Relaxed structures: In0.6875Al0.25Ga0.0625As/Al0.0625Ga0.9375As0.0625Sb0.9375 on InP(001)

Each layer is strained to the substrate's lattice, and an alloy is one quasirandom cell.

A superlattice of the two layers (Al8As26Ga24In16Sb22), relaxed in r2SCAN:
96
Lattice="8.3226 0 0 0 8.3226 0 0 0 36.8505" pbc="T T T"
In 0.032 0.097 0.687
In 0.032 4.061 0.692
Ga 4.141 4.126 0.738
Al 4.14 0.029 0.773
As 6.159 0.021 2.139
As 6.151 4.139 2.133
As 2.176 0.122 2.244
As 2.184 4.041 2.235
Al 2.154 2.084 3.74
In 6.169 2.083 3.74
In 2.135 6.238 3.695
In 6.181 6.238 3.692
As 0.098 2.085 5.093
As 8.317 6.242 5.175
As 4.061 2.081 5.325
As 4.159 6.243 5.371
In 0.015 0.023 6.712
Al 4.147 0.008 6.707
In 0.014 4.143 6.715
Al 4.147 4.154 6.706
As 6.128 0.009 8.153
As 2.197 4.164 8.177
As 6.127 4.154 8.153
As 2.197 8.321 8.177
In 6.158 2.082 9.749
In 2.164 2.082 9.752
In 2.158 6.242 9.758
In 6.156 6.243 9.755
As 0 2.081 11.196
As 0.005 6.244 11.219
As 4.161 2.078 11.454
As 4.145 6.246 11.476
In 0.024 0.013 12.781
Al 4.147 0.015 12.829
Ga 4.15 4.148 12.827
In 0.025 4.151 12.776
As 6.16 4.168 14.225
As 6.155 8.317 14.223
As 2.177 0.097 14.31
As 2.175 4.072 14.308
Al 2.12 2.085 15.776
In 6.211 2.081 15.788
In 2.131 6.243 15.796
In 6.19 6.242 15.809
As 0.106 2.091 17.224
As 4.062 2.079 17.304
As 0.004 6.237 17.324
As 4.155 6.245 17.456
Al 0.024 0.024 18.612
Ga 0.025 4.143 18.65
Ga 4.14 4.11 18.736
Ga 4.137 0.053 18.751
Sb 6.282 0.05 20.249
Sb 2.038 0.028 20.3
Sb 2.05 4.135 20.301
Sb 6.274 4.113 20.25
Ga 2.074 6.244 21.822
Ga 6.248 6.244 21.76
Ga 1.975 2.08 21.924
Ga 6.345 2.079 21.906
Sb 4.164 2.081 23.383
As 8.317 2.081 23.4
Sb 4.176 6.242 23.361
Sb 8.306 6.242 23.369
Ga 8.317 0.087 24.866
Ga 8.316 4.074 24.865
Ga 4.165 4.163 24.942
Ga 4.165 8.32 24.945
Sb 2.059 0.013 26.483
Sb 6.261 0.016 26.491
Sb 2.062 4.147 26.479
Sb 6.258 4.145 26.487
Ga 2.076 2.083 28.076
Ga 6.244 2.083 28.079
Ga 2.064 6.239 28.051
Ga 6.256 6.239 28.052
Sb 4.162 2.079 29.64
Sb 4.161 6.242 29.635
Sb 8.321 6.237 29.647
Sb 8.32 2.083 29.661
Ga 4.165 0.011 31.227
Ga 4.165 4.149 31.22
Ga 8.318 4.168 31.237
Al 8.317 8.313 31.248
Sb 2.095 0.014 32.819
Sb 6.226 0.005 32.838
Sb 2.087 4.142 32.802
Sb 6.235 4.153 32.82
Ga 2.025 2.084 34.428
Ga 6.301 2.085 34.436
Ga 2.132 6.233 34.352
Ga 6.185 6.234 34.399
As 0.006 2.081 35.826
Sb 0.02 6.238 35.852
Sb 4.158 2.075 35.975
Sb 4.132 6.24 36.037
